Relaxed surfaces of BiTe (P-3m1)

Miller indices refer to the conventional cell with roughly a = 4.4 Å, c = 24.7 Å. A slab's termination, or an adsorbate's site, needn't be the most stable one. Unless it was free, the lattice is the bulk crystal's, which may come from another functional.

A (10-10) slab (18 Bi and 18 Te atoms), relaxed in r2SCAN+rVV10:
36
Lattice="4.4224 0 0 0 24.7491 0 0 0 28.503" pbc="T T F"
Te 0 23.516 7.467
Te 2.211 9.21 8.394
Bi 2.211 21.909 8.522
Bi 0 7.673 9.583
Te 0 19.499 9.838
Bi 0 13.947 10.057
Te 2.211 5.38 11.03
Bi 2.211 12.044 10.96
Bi 2.211 17.673 11.046
Te 2.211 23.242 11.162
Te 0 9.085 12.204
Te 0 15.824 12.318
Bi 0 21.457 12.274
Bi 0 3.371 12.397
Bi 2.211 7.225 13.294
Te 2.211 1.668 13.598
Bi 2.211 13.278 13.738
Te 2.211 19.428 13.68
Te 0 5.321 14.823
Bi 0 11.471 14.765
Te 0 23.081 14.905
Bi 0 17.524 15.209
Bi 2.211 21.378 16.106
Bi 2.211 3.292 16.229
Te 2.211 8.925 16.185
Te 2.211 15.664 16.299
Te 0 1.507 17.341
Bi 0 7.076 17.457
Bi 0 12.705 17.543
Te 0 19.369 17.473
Bi 2.211 10.802 18.446
Te 2.211 5.25 18.665
Bi 2.211 17.076 18.92
Bi 0 2.84 19.981
Te 0 15.539 20.109
Te 2.211 1.233 21.036

A (10-10) slab (30 Bi and 30 Te atoms), relaxed in r2SCAN+rVV10:
60
Lattice="4.4224 0 0 0 24.7491 0 0 0 36.1628" pbc="T T F"
Te 0 23.762 7.5
Te 2.211 9.149 8.447
Bi 2.211 22.112 8.485
Bi 0 7.599 9.626
Te 0 19.651 9.697
Bi 0 13.894 9.985
Te 2.211 5.263 10.933
Bi 2.211 12.073 11.01
Bi 2.211 17.841 10.978
Te 2.211 23.328 11.177
Te 0 9.02 12.248
Te 0 15.903 12.208
Bi 0 21.501 12.231
Bi 0 3.329 12.276
Bi 2.211 7.16 13.304
Te 2.211 19.39 13.499
Te 2.211 1.617 13.6
Bi 2.211 13.41 13.75
Te 0 5.162 14.708
Bi 0 11.657 14.889
Te 0 23.208 14.899
Bi 0 17.471 15.045
Te 2.211 8.945 16.018
Bi 2.211 3.229 16.147
Bi 2.211 21.576 16.204
Te 2.211 15.815 16.286
Bi 0 7.253 17.235
Te 0 1.54 17.455
Bi 0 13.228 17.498
Te 0 19.456 17.469
Te 2.211 5.293 18.694
Bi 2.211 11.521 18.665
Te 2.211 23.209 18.708
Bi 2.211 17.496 18.928
Te 0 8.934 19.877
Bi 0 3.173 19.959
Bi 0 21.52 20.016
Te 0 15.804 20.145
Bi 2.211 7.278 21.118
Te 2.211 1.541 21.264
Bi 2.211 13.092 21.274
Te 2.211 19.587 21.455
Bi 0 11.339 22.413
Te 0 23.132 22.563
Te 0 5.359 22.663
Bi 0 17.589 22.859
Bi 2.211 3.248 23.932
Te 2.211 15.729 23.915
Bi 2.211 21.42 23.887
Te 2.211 8.846 23.955
Te 0 1.421 24.985
Bi 0 6.908 25.185
Bi 0 12.676 25.153
Te 0 19.486 25.229
Bi 2.211 10.855 26.177
Te 2.211 5.098 26.466
Bi 2.211 17.15 26.537
Bi 0 2.638 27.678
Te 0 15.6 27.715
Te 2.211 0.987 28.662

A (10-15) slab (24 Bi and 24 Te atoms), relaxed in r2SCAN+rVV10 with the first 20 atoms held:
48
Lattice="4.4224 0 0 2.2112 31.2925 0 0 0 25.7898" pbc="T T F"
Te 4.422 2.545 10.519
Bi 2.211 4.916 10.74
Te 4.422 7.054 10.78
Bi 2.211 9.913 11.378
Bi 4.422 12.005 11.382
Te 2.211 14.864 11.981
Bi 4.422 17.001 12.02
Te 2.211 19.373 12.241
Bi 4.422 21.761 12.474
Te 2.211 23.882 12.502
Te 4.422 26.984 13.288
Bi 2.211 29.106 13.315
Te 2.211 0.201 13.549
Bi 4.422 2.573 13.769
Te 2.211 4.71 13.809
Bi 4.422 7.569 14.407
Bi 2.211 9.661 14.411
Te 4.422 12.52 15.01
Bi 2.211 14.658 15.049
Te 4.422 17.029 15.27
Te 2.211 0.472 7.268
Bi 4.422 2.654 7.461
Te 2.211 4.922 7.668
Bi 4.421 7.527 7.839
Te 2.21 9.507 7.775
Bi 4.42 12.504 8.428
Bi 2.208 14.554 8.86
Te 4.422 17.357 9.029
Bi 2.211 19.561 9.264
Te 4.422 21.775 9.311
Te 4.422 26.297 9.432
Bi 2.211 24.339 9.565
Bi 2.211 0.02 10.164
Te 2.211 29.245 10.171
Bi 2.211 19.554 15.626
Te 4.422 21.622 15.618
Bi 4.423 26.527 16.225
Te 2.211 24.57 16.358
Bi 2.211 0.013 16.526
Te 2.211 29.091 16.479
Te 4.422 2.217 16.761
Bi 2.214 5.02 16.93
Bi 4.425 7.07 17.362
Te 2.212 10.067 18.015
Bi 4.423 12.047 17.951
Te 2.211 14.652 18.122
Bi 4.423 16.92 18.329
Te 2.212 19.102 18.521

A (10-12) slab (18 Bi and 18 Te atoms), relaxed in r2SCAN+rVV10:
36
Lattice="4.4224 0 0 0 25.9073 0 0 0 24.8177" pbc="T T F"
Te 2.211 3.224 7.328
Bi 0 15.97 7.278
Te 2.211 14.072 7.726
Bi 0 1.112 8.031
Bi 0 11.403 8.775
Te 2.211 24.869 8.779
Te 0 21.664 8.94
Bi 2.211 9.374 9.244
Te 0 6.448 9.422
Bi 2.211 19.826 9.572
Bi 2.211 4.503 9.946
Te 0 17.023 10.029
Te 0 2.052 10.901
Bi 2.211 14.9 10.903
Te 0 12.785 11.413
Bi 2.211 25.617 11.582
Bi 2.211 10.032 12.239
Te 0 23.604 12.332
Te 2.211 20.284 12.486
Bi 0 7.949 12.579
Bi 0 18.272 13.236
Te 2.211 5.196 13.405
Bi 0 3.081 13.915
Te 2.211 15.929 13.916
Te 2.211 0.957 14.788
Bi 0 13.477 14.872
Bi 0 24.063 15.246
Te 2.211 11.533 15.396
Bi 0 8.607 15.573
Te 2.211 22.224 15.878
Bi 2.211 6.577 16.043
Te 0 19.019 16.038
Bi 2.211 16.869 16.786
Te 0 3.909 17.092
Bi 2.211 2.01 17.54
Te 0 14.757 17.49

A (21-33) slab (48 Bi and 48 Te atoms), relaxed in r2SCAN+rVV10 with the first 36 atoms held:
96
Lattice="11.7006 0 0 0.8358 25.1272 0 0 0 25.8983" pbc="T T F"
Te 10.029 7.283 10.926
Bi 7.522 9.955 10.905
Bi 0.836 5.511 11.105
Te 3.343 3.447 11.233
Bi 5.85 1.363 11.357
Te 11.701 21.764 11.507
Te 9.193 24.738 11.539
Bi 2.507 20.011 11.69
Te 5.015 17.928 11.814
Bi 7.522 15.863 11.942
Bi 0.836 11.42 12.142
Te 10.029 14.091 12.121
Bi 3.343 9.705 12.331
Te 5.85 7.033 12.352
Bi 8.358 5.261 12.531
Te 10.865 3.197 12.658
Bi 1.672 1.113 12.783
Te 7.522 21.513 12.933
Te 5.015 24.488 12.965
Bi 10.029 19.761 13.116
Te 0.836 17.677 13.24
Bi 3.343 15.613 13.367
Te 5.85 13.841 13.546
Bi 8.358 11.17 13.568
Te 1.672 6.783 13.778
Bi 10.865 9.454 13.757
Bi 4.179 5.011 13.957
Te 6.686 2.947 14.084
Bi 9.193 0.863 14.209
Te 3.343 21.263 14.359
Te 0.836 24.238 14.391
Bi 5.85 19.511 14.541
Te 8.358 17.427 14.666
Bi 10.865 15.363 14.793
Bi 4.179 10.919 14.993
Te 1.672 13.591 14.972
Te 12.411 22.565 7.284
Te 5.835 18.807 7.506
Bi 8.34 16.58 7.745
Bi 3.078 20.838 7.651
Te 10.84 14.9 7.796
Te 6.687 7.822 8.101
Bi 1.731 12.335 8.217
Bi 9.057 5.97 8.437
Bi 3.84 10.211 8.383
Te 11.732 4.082 8.55
Bi 2.595 1.786 8.639
Te 8.307 22.363 8.598
Te 5.097 0.309 8.747
Te 1.662 18.559 8.783
Bi 10.752 20.798 8.847
Te 6.611 14.717 9.095
Bi 4.311 16.849 9.082
Te 2.45 7.652 9.38
Bi 11.541 10.363 9.497
Bi 4.97 6.075 9.648
Bi 9.17 12.239 9.682
Te 7.574 3.882 9.804
Bi 10.18 1.918 10.025
Bi 6.748 20.359 10.058
Te 4.154 22.058 10.12
Te 1.72 25.081 10.139
Bi 11.688 15.942 10.334
Te 9.12 18.046 10.277
Te 2.498 14.259 10.505
Bi 5.021 11.666 10.725
Bi 6.68 9.208 15.174
Te 9.203 6.615 15.394
Te 2.58 2.828 15.621
Bi 11.713 4.932 15.564
Bi 4.952 0.515 15.841
Te 10.816 20.92 15.76
Te 8.383 23.943 15.778
Bi 1.52 18.956 15.873
Te 4.126 16.992 16.095
Bi 2.531 8.635 16.216
Bi 6.73 14.799 16.251
Bi 11.86 10.511 16.401
Te 9.251 13.222 16.518
Bi 7.39 4.025 16.816
Te 5.089 6.157 16.803
Bi 0.948 0.076 17.051
Te 10.039 2.315 17.115
Te 6.603 20.565 17.152
Te 11.669 16.792 17.348
Bi 9.105 19.088 17.259
Te 4.229 23.638 17.3
Bi 7.861 10.664 17.515
Bi 2.644 14.904 17.461
Bi 9.97 8.539 17.681
Te 5.014 13.052 17.797
Te 0.861 5.974 18.102
Bi 8.622 0.036 18.247
Bi 3.361 4.294 18.153
Te 5.865 2.067 18.392
Te 11.826 23.437 18.614

A (21-32) slab (48 Bi and 48 Te atoms), relaxed in r2SCAN+rVV10 with the first 40 atoms held:
96
Lattice="11.7006 0 0 -3.343 24.9178 0 0 0 27.2616" pbc="T T F"
Bi 5.015 12.216 11.331
Te 0.836 0.392 11.405
Te 0 22.339 11.543
Bi 7.522 10.515 11.618
Te 10.029 7.849 11.792
Bi 2.507 20.6 11.826
Bi 0.836 6.09 12.072
Te 5.015 18.527 12.069
Te 3.343 4.037 12.317
Bi 7.522 16.473 12.315
Bi 5.85 1.963 12.56
Te -1.672 14.714 12.595
Te 8.358 0.224 12.843
Bi 0.836 12.048 12.769
Te 7.522 22.171 12.981
Bi 3.343 10.347 13.055
Te 5.85 7.681 13.229
Bi -1.672 20.432 13.263
Bi 8.358 5.922 13.509
Te 0.836 18.358 13.507
Te 10.865 3.868 13.755
Bi 3.343 16.305 13.752
Bi 1.672 1.795 13.998
Te 5.85 14.546 14.032
Bi 8.358 11.88 14.206
Te 4.179 0.056 14.281
Te 3.343 22.003 14.419
Bi -0.836 10.179 14.493
Te 1.672 7.513 14.667
Bi 5.85 20.264 14.701
Bi 4.179 5.754 14.947
Te 8.358 18.19 14.944
Te 6.686 3.7 15.193
Bi -0.836 16.137 15.19
Bi 9.193 1.627 15.436
Te 1.672 14.378 15.47
Bi 4.179 11.712 15.644
Te 8.358 24.806 15.718
Bi 6.686 10.01 15.931
Te -0.836 21.834 15.857
Te 0.716 22.923 7.312
Te 5.831 19.158 7.715
Bi 3.065 21.207 7.751
Bi 8.344 16.962 8.085
Te -0.866 15.273 8.233
Te 8.281 22.751 8.598
Bi 1.724 12.735 8.789
Te 6.695 8.215 8.942
Bi -0.948 21.232 8.95
Te 1.66 19.003 9.022
Bi 3.834 10.622 9.083
Bi 9.061 6.384 9.382
Bi 4.318 17.291 9.404
Te 6.616 15.177 9.535
Te 0.041 4.498 9.613
Bi 2.577 2.154 9.844
Te 5.094 0.71 10.048
Te 4.174 22.544 10.149
Te 2.45 8.124 10.222
Bi -0.16 10.841 10.189
Bi 6.749 20.834 10.187
Bi 9.171 12.724 10.269
Te 9.128 18.559 10.547
Bi 4.972 6.566 10.586
Bi -0.012 16.451 10.708
Te 7.578 4.386 10.872
Te 2.493 14.78 10.968
Bi 10.186 2.42 11.202
Bi 1.515 19.807 16.06
Te 9.208 7.447 16.294
Te 4.122 17.841 16.389
Bi 0.012 5.776 16.553
Te 2.572 3.668 16.714
Bi 6.728 15.661 16.675
Bi 2.529 9.503 16.993
Te 9.25 14.103 17.04
Bi 4.952 1.392 17.075
Bi 0.16 11.386 17.073
Te 4.183 24.6 17.113
Te 6.607 21.517 17.214
Bi -2.577 20.073 17.417
Te -0.041 17.729 17.649
Te 5.085 7.05 17.727
Bi 7.382 4.936 17.857
Bi 2.639 15.843 17.88
Te 10.041 3.224 18.239
Bi 7.866 11.604 18.179
Bi 0.948 0.995 18.312
Te 5.006 14.012 18.32
Bi 9.976 9.492 18.472
Te 0.077 24.394 18.663
Te 0.866 6.954 19.029
Bi 3.356 5.264 19.176
Bi 8.635 1.02 19.511
Te 5.869 3.069 19.547
Te 7.641 24.222 19.949

A (12-33) slab (48 Bi and 48 Te atoms), relaxed in r2SCAN+rVV10 with the first 42 atoms held:
96
Lattice="11.7006 0 0 -0.8358 25.1272 0 0 0 27.7353" pbc="T T F"
Te 0 24.099 11.507
Te 10.865 9.535 11.613
Te 9.193 20.346 11.676
Te 8.358 5.782 11.782
Te 6.686 16.593 11.845
Te 5.85 2.029 11.951
Bi 4.179 12.29 12.11
Bi 2.507 22.513 12.275
Bi 1.672 7.93 12.385
Bi 0 18.449 12.499
Bi 10.865 3.865 12.608
Bi 9.193 14.088 12.774
Te 7.522 24.349 12.933
Te 6.686 9.785 13.039
Te 5.015 20.596 13.102
Te 4.179 6.032 13.208
Te 2.507 16.843 13.27
Te 1.672 2.279 13.376
Bi 0 12.54 13.536
Bi 10.029 22.763 13.701
Bi 9.193 8.18 13.811
Bi 7.522 18.699 13.925
Bi 6.686 4.115 14.034
Bi 5.015 14.338 14.2
Te 3.343 24.599 14.359
Te 2.507 10.035 14.465
Te 0.836 20.846 14.528
Te 0 6.282 14.634
Te 10.029 17.093 14.696
Te 9.193 2.53 14.802
Bi 7.522 12.79 14.961
Bi 5.85 23.014 15.127
Bi 5.015 8.43 15.237
Bi 3.343 18.949 15.35
Bi 2.507 4.365 15.46
Bi 0.836 14.589 15.626
Te 10.865 24.849 15.785
Te 10.029 10.286 15.891
Te 8.358 21.096 15.953
Te 7.522 6.533 16.059
Te 5.85 17.343 16.122
Te 5.015 2.78 16.228
Te -0.051 8.82 7.338
Te 0.814 23.471 7.335
Bi 3.104 21.874 8.193
Bi 2.304 7.261 8.316
Te 8.324 23.688 8.602
Te 7.481 9.086 8.691
Te 5.882 19.87 8.838
Te 5.022 5.329 8.944
Bi 10.056 13.777 8.887
Bi 10.775 22.309 9.323
Bi 9.956 7.696 9.379
Bi 0.455 11.799 9.59
Bi 8.324 17.908 9.799
Bi 7.624 3.335 10.004
Te 1.691 20.111 10.054
Te 4.175 23.873 10.064
Te 0.863 5.633 10.23
Te 3.339 9.31 10.166
Bi 5.744 14.008 10.155
Te 10.867 16.368 10.31
Te 10.122 1.942 10.569
Bi 8.114 12.225 10.628
Bi 6.77 22.288 10.647
Bi 5.914 7.607 10.703
Bi 4.264 18.614 10.984
Bi 3.494 3.873 11.123
Bi 1.696 13.877 11.384
Bi 3.318 13.002 16.352
Bi 1.52 23.005 16.612
Bi 0.75 8.264 16.752
Bi 10.801 19.271 17.032
Bi 9.945 4.591 17.088
Bi 8.601 14.653 17.107
Te 6.593 24.936 17.167
Te 5.848 10.51 17.425
Te 4.151 21.246 17.506
Bi 10.971 12.87 17.581
Te 1.675 17.569 17.57
Te 0.839 3.006 17.671
Te 3.323 6.767 17.682
Bi 9.091 23.544 17.731
Bi 8.391 8.971 17.937
Bi 4.56 15.079 18.145
Bi 5.94 4.57 18.412
Bi 6.759 19.183 18.356
Bi 6.659 13.102 18.849
Te -0.008 21.549 18.791
Te 10.833 7.008 18.897
Te 9.234 17.793 19.044
Te 8.391 3.19 19.133
Bi 2.71 19.617 19.419
Bi 1.911 5.004 19.542
Te 4.201 3.407 20.401
Te 5.065 18.059 20.397

A (31-40) slab (60 Bi and 60 Te atoms), relaxed in r2SCAN+rVV10 with the first 52 atoms held:
120
Lattice="15.9452 0 0 0 24.7491 0 0 0 27.2067" pbc="T T F"
Bi 14.719 3.162 11.479
Te 14.719 8.919 11.479
Te 14.719 15.83 11.479
Bi 14.719 21.587 11.479
Te 7.973 5.193 11.833
Bi 7.973 11.546 11.833
Bi 7.973 17.545 11.833
Te 7.973 23.282 11.833
Te 1.227 1.468 12.187
Bi 1.227 7.204 12.187
Bi 1.227 13.203 12.187
Te 1.227 19.556 12.187
Bi 10.426 3.162 12.541
Te 10.426 8.919 12.541
Te 10.426 15.83 12.541
Bi 10.426 21.587 12.541
Te 3.68 5.193 12.895
Bi 3.68 11.546 12.895
Bi 3.68 17.545 12.895
Te 3.68 23.282 12.895
Te 12.879 1.468 13.249
Bi 12.879 7.204 13.249
Bi 12.879 13.203 13.249
Te 12.879 19.556 13.249
Bi 6.133 3.162 13.603
Te 6.133 8.919 13.603
Te 6.133 15.83 13.603
Bi 6.133 21.587 13.603
Te 15.332 5.193 13.957
Bi 15.332 11.546 13.957
Bi 15.332 17.545 13.957
Te 15.332 23.282 13.957
Te 8.586 1.468 14.311
Bi 8.586 7.204 14.311
Bi 8.586 13.203 14.311
Te 8.586 19.556 14.311
Bi 1.84 3.162 14.666
Te 1.84 8.919 14.666
Te 1.84 15.83 14.666
Bi 1.84 21.587 14.666
Te 11.039 5.193 15.02
Bi 11.039 11.546 15.02
Bi 11.039 17.545 15.02
Te 11.039 23.282 15.02
Te 4.293 1.468 15.374
Bi 4.293 7.204 15.374
Bi 4.293 13.203 15.374
Te 4.293 19.556 15.374
Bi 13.492 3.162 15.728
Te 13.492 8.919 15.728
Te 13.492 15.83 15.728
Bi 13.492 21.587 15.728
Te 15.812 8.933 7.253
Te 9.066 23.247 7.664
Bi 2.157 7.34 8.1
Te 11.599 9.034 8.28
Bi 2.438 13.62 8.327
Bi 11.352 21.651 8.491
Te 4.888 5.267 8.632
Te 4.827 23.282 8.575
Bi 4.543 11.597 8.89
Bi 13.951 7.46 9.003
Te 14.139 19.566 9.048
Bi 14.092 13.835 9.249
Te 7.404 9 9.312
Bi 7.196 21.796 9.382
Bi 7.467 3.194 9.62
Bi 0.372 11.81 9.632
Te 0.56 23.221 9.742
Te 0.684 5.406 9.754
Bi 0.551 17.632 9.936
Te 9.855 19.569 9.882
Bi 9.854 7.467 10.023
Te 9.867 1.604 10.149
Te 3.077 9.069 10.347
Te 3.052 15.833 10.283
Bi 3.193 3.346 10.447
Bi 3.048 21.828 10.376
Bi 9.738 13.672 10.454
Bi 12.178 11.889 10.607
Bi 5.611 7.147 10.742
Bi 12.335 17.876 10.683
Te 12.259 23.302 10.777
Te 12.32 5.291 10.942
Te 5.564 1.494 10.977
Bi 5.529 13.275 11.191
Te 5.555 19.518 11.311
Bi 6.665 11.217 15.653
Te 6.706 5.189 15.872
Te 15.892 19.449 16.234
Te 6.723 23.226 16.19
Bi 6.652 17.586 16.347
Te 0.003 1.434 16.415
Bi 15.836 6.847 16.548
Bi 0.162 12.973 16.515
Te 9.189 8.792 16.718
Bi 2.513 11.075 16.715
Bi 9.213 2.91 16.833
Te 9.206 15.808 16.824
Bi 9.069 21.379 16.77
Te 2.404 23.127 17.059
Bi 11.615 7.163 17.208
Bi 2.437 17.278 17.208
Te 2.415 5.171 17.294
Bi 12.032 13.298 17.284
Te 11.635 19.397 17.415
Te 11.704 1.518 17.456
Bi 4.823 21.574 17.627
Bi 5.059 2.934 17.832
Bi 14.028 11.177 17.84
Te 4.879 15.8 17.898
Te 14.078 5.133 18.153
Bi 14.256 17.29 18.243
Te 7.366 19.501 18.53
Te 7.431 1.423 18.604
Bi 0.898 3.094 18.692
Te 0.67 15.708 18.937
Bi 10.077 17.519 19.053
Te 3.183 1.472 19.524
Te 12.361 15.849 19.93

A (10-13) slab (18 Bi and 18 Te atoms), relaxed in r2SCAN+rVV10:
36
Lattice="4.4224 0 0 2.2112 27.2861 0 0 0 24.9594" pbc="T T F"
Te 4.423 20.394 7.262
Bi 2.212 18.499 7.647
Te 4.423 15.786 7.766
Bi 2.212 13.549 8.095
Te 4.423 11.403 8.379
Bi 2.211 8.414 8.858
Bi 4.422 6.396 9.178
Te 2.211 3.295 9.714
Bi 4.422 1.319 10.1
Te 4.422 26.182 10.466
Te 2.212 18.565 10.621
Bi 4.423 16.469 10.771
Bi 2.211 23.82 10.766
Te 2.212 14.021 11.143
Te 4.422 21.772 11.075
Bi 4.423 11.653 11.438
Te 2.212 9.472 11.752
Bi 4.422 6.617 12.257
Bi 2.211 4.542 12.702
Te 4.422 1.687 13.207
Bi 4.422 26.792 13.521
Te 2.211 24.424 13.817
Te 4.423 16.673 13.884
Bi 2.211 14.625 14.194
Bi 4.421 21.976 14.188
Te 2.21 19.88 14.338
Te 4.423 12.263 14.493
Bi 2.212 9.84 14.859
Te 4.423 7.863 15.245
Bi 2.211 4.763 15.782
Bi 4.422 2.745 16.102
Te 4.422 27.042 16.58
Bi 2.21 24.896 16.864
Te 4.422 22.659 17.194
Bi 2.211 19.946 17.312
Te 4.422 18.051 17.698

A (31-43) slab (60 Bi and 60 Te atoms), relaxed in r2SCAN+rVV10 with the first 48 atoms held:
120
Lattice="15.9452 0 0 -3.0664 24.9534 0 0 0 25.8779" pbc="T T F"
Bi 5.519 6.648 10.874
Bi 7.359 21.139 10.955
Bi 12.266 10.999 11.077
Te 1.227 0.822 11.195
Te 7.973 4.563 11.319
Te 3.066 15.294 11.273
Te 14.719 8.303 11.444
Te 9.812 19.034 11.398
Te 0.613 22.774 11.522
Bi 5.519 12.597 11.64
Bi 10.426 2.458 11.762
Bi 12.266 16.949 11.843
Bi 1.227 6.512 11.927
Bi 3.066 21.003 12.008
Bi 7.973 10.864 12.131
Te 12.879 0.687 12.248
Te -1.227 15.158 12.327
Te 3.68 4.427 12.373
Te 10.426 8.167 12.498
Te 5.519 18.899 12.451
Te 12.266 22.639 12.576
Bi 1.227 12.462 12.694
Bi 6.133 2.322 12.816
Bi 7.973 16.814 12.897
Bi 12.879 6.376 12.981
Bi -1.227 20.868 13.062
Bi 3.68 10.728 13.184
Te 8.586 0.551 13.302
Te 15.332 4.291 13.427
Te 10.426 15.022 13.38
Te 1.227 18.763 13.505
Te 6.133 8.032 13.551
Te 7.973 22.503 13.629
Bi 12.879 12.326 13.747
Bi 1.84 2.187 13.87
Bi 8.586 6.241 14.035
Bi 3.68 16.678 13.95
Bi 10.426 20.732 14.115
Bi -0.613 10.593 14.238
Te 4.293 0.416 14.355
Te 6.133 14.887 14.434
Te 11.039 4.156 14.48
Te 1.84 7.896 14.605
Te 12.879 18.627 14.558
Te 3.68 22.367 14.683
Bi 8.586 12.19 14.801
Bi 13.492 2.051 14.923
Bi -0.613 16.542 15.004
Te -0.062 8.873 7.321
Te 1.69 23.187 7.291
Bi 6.787 13.343 7.726
Bi 2.213 7.11 7.969
Bi 3.988 21.529 8.016
Te 11.65 8.852 8.342
Bi 8.795 11.205 8.284
Te 6.744 19.479 8.318
Te -2.532 23.283 8.35
Te 4.926 5.137 8.372
Bi 14.03 7.148 8.808
Bi 7.484 2.883 8.884
Bi 4.654 11.571 8.938
Bi 2.405 13.595 8.883
Bi 9.193 17.335 8.924
Bi -0.182 21.637 8.889
Te 9.876 1.235 9.167
Te 7.348 8.639 9.241
Te 11.623 15.693 9.235
Te 2.447 19.333 9.178
Te 0.653 5.001 9.266
Te 9.141 22.992 9.43
Bi 3.221 2.939 9.686
Bi 9.88 6.993 9.728
Bi 4.965 17.557 9.667
Bi 0.59 11.381 9.946
Bi 14.075 13.183 9.929
Bi 11.627 21.547 9.88
Te 5.569 1.004 9.992
Te 7.27 15.346 9.99
Te 12.276 4.824 10.443
Te 3.059 8.502 10.457
Te -1.83 19.147 10.526
Te 4.867 22.926 10.483
Bi 9.846 12.788 10.609
Bi 14.71 2.485 10.811
Bi 0.523 17.112 10.867
Bi 10.975 10.279 14.94
Bi 6.143 20.672 15.031
Bi 4.378 6.118 15.056
Te 6.724 4.035 15.323
Te 0.043 0.262 15.382
Te 8.527 18.378 15.376
Te 1.835 14.575 15.459
Te 13.484 7.693 15.869
Bi 6.796 9.959 15.883
Bi 4.438 11.894 15.88
Te -0.631 22.172 15.857
Bi 9.223 1.634 16.003
Bi 11.052 16.144 16.046
Bi -0.136 5.655 16.169
Bi 1.705 20.225 16.218
Te 11.713 0.187 16.437
Te 13.539 14.569 16.392
Te 9.159 7.415 16.646
Te 4.242 18.131 16.592
Te 2.468 3.833 16.657
Bi 0.349 11.949 16.723
Te 11.002 21.928 16.736
Bi 2.433 9.841 16.904
Bi 5.086 1.561 16.982
Bi 11.633 5.746 16.951
Bi 13.406 20.323 17.028
Bi 6.913 15.995 17.095
Te 0.024 18.059 17.526
Te 4.368 24.848 17.516
Te 14.107 3.683 17.559
Te 9.289 14.356 17.578
Bi 0.943 1.661 17.852
Bi 2.709 16.02 17.925
Te 5.011 14.281 18.551
Te 0.158 24.932 18.564

A (10-15) slab (48 Bi and 48 Te atoms), relaxed in r2SCAN+rVV10 with the first 32 atoms held:
96
Lattice="4.4224 0 0 0 62.585 0 0 0 26.5803" pbc="T T F"
Bi 0 17.073 11.355
Te 2.211 19.194 11.382
Bi 2.211 48.366 11.355
Te 0 50.487 11.382
Te 0 22.297 12.169
Bi 2.211 24.418 12.196
Te 2.211 53.59 12.169
Bi 0 55.711 12.196
Te 0 26.806 12.429
Te 2.211 58.098 12.429
Te 2.211 0.023 12.69
Bi 2.211 29.178 12.65
Te 0 31.315 12.69
Bi 0 60.47 12.65
Bi 0 2.882 13.288
Bi 2.211 4.973 13.292
Bi 2.211 34.174 13.288
Bi 0 36.266 13.292
Te 0 7.833 13.89
Bi 2.211 9.97 13.93
Te 2.211 39.125 13.89
Bi 0 41.263 13.93
Te 0 12.342 14.151
Te 2.211 43.634 14.151
Bi 2.211 14.729 14.384
Te 0 16.851 14.411
Bi 0 46.022 14.384
Te 2.211 48.143 14.411
Te 2.211 19.953 15.198
Bi 0 22.075 15.225
Te 0 51.246 15.198
Bi 2.211 53.367 15.225
Bi 0 7.637 7.39
Bi 2.211 9.739 7.486
Te 0 12.69 7.774
Te 2.211 43.899 7.816
Bi 2.211 14.936 8.057
Te 0 17.123 8.11
Bi 0 46.174 8.133
Te 2.211 48.359 8.115
Bi 2.211 19.686 8.445
Te 0 21.642 8.421
Te 2.211 52.916 8.43
Bi 0 50.958 8.455
Te 2.211 24.73 9.256
Te 0 56.017 9.261
Bi 0 26.893 9.379
Bi 2.211 58.219 9.496
Bi 2.211 0.455 9.597
Te 0 2.398 9.639
Te 0 60.493 9.555
Te 2.211 29.19 9.662
Bi 0 31.81 9.75
Te 2.211 33.791 9.653
Bi 2.211 5.131 10.263
Bi 0 36.695 10.306
Bi 0 7.199 10.366
Te 2.211 10.07 10.449
Bi 0 12.197 10.687
Bi 2.211 38.707 10.697
Te 0 41.422 10.738
Bi 2.211 43.48 10.671
Te 2.211 14.614 11.008
Te 0 45.959 11.068
Te 0 55.773 15.512
Te 2.211 24.534 15.572
Te 0 60.311 15.843
Bi 2.211 0.44 15.883
Bi 0 26.951 15.893
Bi 2.211 58.253 15.909
Te 2.211 29.077 16.132
Bi 0 31.949 16.214
Bi 0 2.453 16.274
Bi 2.211 34.017 16.318
Bi 0 7.338 16.831
Te 2.211 5.357 16.927
Te 2.211 9.957 16.918
Te 0 36.75 16.941
Bi 2.211 38.693 16.983
Te 0 41.24 17.025
Bi 2.211 43.514 17.084
Bi 0 12.255 17.202
Te 2.211 14.418 17.324
Te 0 45.716 17.32
Bi 2.211 19.462 18.135
Bi 0 50.774 18.125
Te 0 17.506 18.16
Te 2.211 48.817 18.151
Bi 0 55.559 18.448
Te 0 22.025 18.47
Bi 2.211 24.212 18.523
Te 2.211 53.374 18.465
Te 0 26.458 18.806
Te 2.211 57.834 18.764
Bi 2.211 29.409 19.095
Bi 0 31.511 19.19
